Relaxed point defects in Mg3HgSe4 (P-43m)

Each is one defect in a periodic cell, named by the atoms that it adds and removes. Nearby atoms may have rearranged, and its site needn't be the most stable one. Unless it was free, the lattice is the bulk crystal's, which may come from another functional.

One Se vacancy (Hg8Mg24Se31), relaxed in r2SCAN+rVV10:
63
Lattice="11.9589 0 0 0 11.9589 0 11.9589 11.9589 11.9589" pbc="T T T"
Hg 6.058 -0.001 -0.001
Hg -0.001 6.058 -0.001
Mg 9.069 9.069 0.047
Hg 0.769 0.769 0.769
Se 10.591 10.591 1.442
Se 7.542 1.546 1.546
Se 4.372 4.372 1.493
Se 10.414 4.434 1.488
Se 1.546 7.542 1.546
Se 7.533 7.533 1.507
Se 4.434 10.414 1.488
Mg 11.887 9.007 2.931
Mg 9.007 11.887 2.931
Mg 5.945 2.957 2.957
Mg 11.848 2.966 2.966
Mg 2.957 5.945 2.957
Mg 8.948 5.958 2.97
Mg 5.958 8.948 2.97
Mg 2.966 11.848 2.966
Se 7.483 4.414 4.414
Se 13.452 4.372 4.372
Se 4.414 7.483 4.414
Se 10.406 7.504 4.414
Se 7.504 10.406 4.414
Se 13.447 10.414 4.434
Se 10.414 13.447 4.434
Se 4.372 13.452 4.372
Mg 14.916 14.916 5.945
Hg 5.981 5.981 5.981
Hg 11.939 5.982 5.982
Mg 14.928 8.948 5.958
Mg 8.969 8.969 5.97
Hg 5.982 11.939 5.982
Mg 8.948 14.928 5.958
Hg 11.958 11.958 6.058
Se 7.515 7.515 7.515
Se 13.466 7.533 7.533
Se 10.408 10.408 7.543
Se 16.373 10.406 7.504
Se 7.533 13.466 7.533
Se 13.505 13.505 7.542
Se 10.406 16.373 7.504
Se 16.373 16.373 7.483
Mg 17.917 14.928 8.948
Mg 14.928 17.917 8.948
Mg 17.929 8.969 8.969
Mg 14.89 11.887 9.007
Mg 11.887 14.89 9.007
Mg 8.969 17.929 8.969
Mg 12.006 9.069 9.069
Mg 9.069 12.006 9.069
Se 19.501 10.408 10.408
Se 16.393 13.447 10.414
Se 13.447 16.393 10.414
Se 19.463 16.373 10.406
Se 10.408 19.501 10.408
Se 16.373 19.463 10.406
Se 13.401 10.591 10.591
Se 10.591 13.401 10.591
Mg 14.925 14.925 11.848
Mg 20.966 14.89 11.887
Hg 17.941 17.941 11.939
Mg 14.89 20.966 11.887
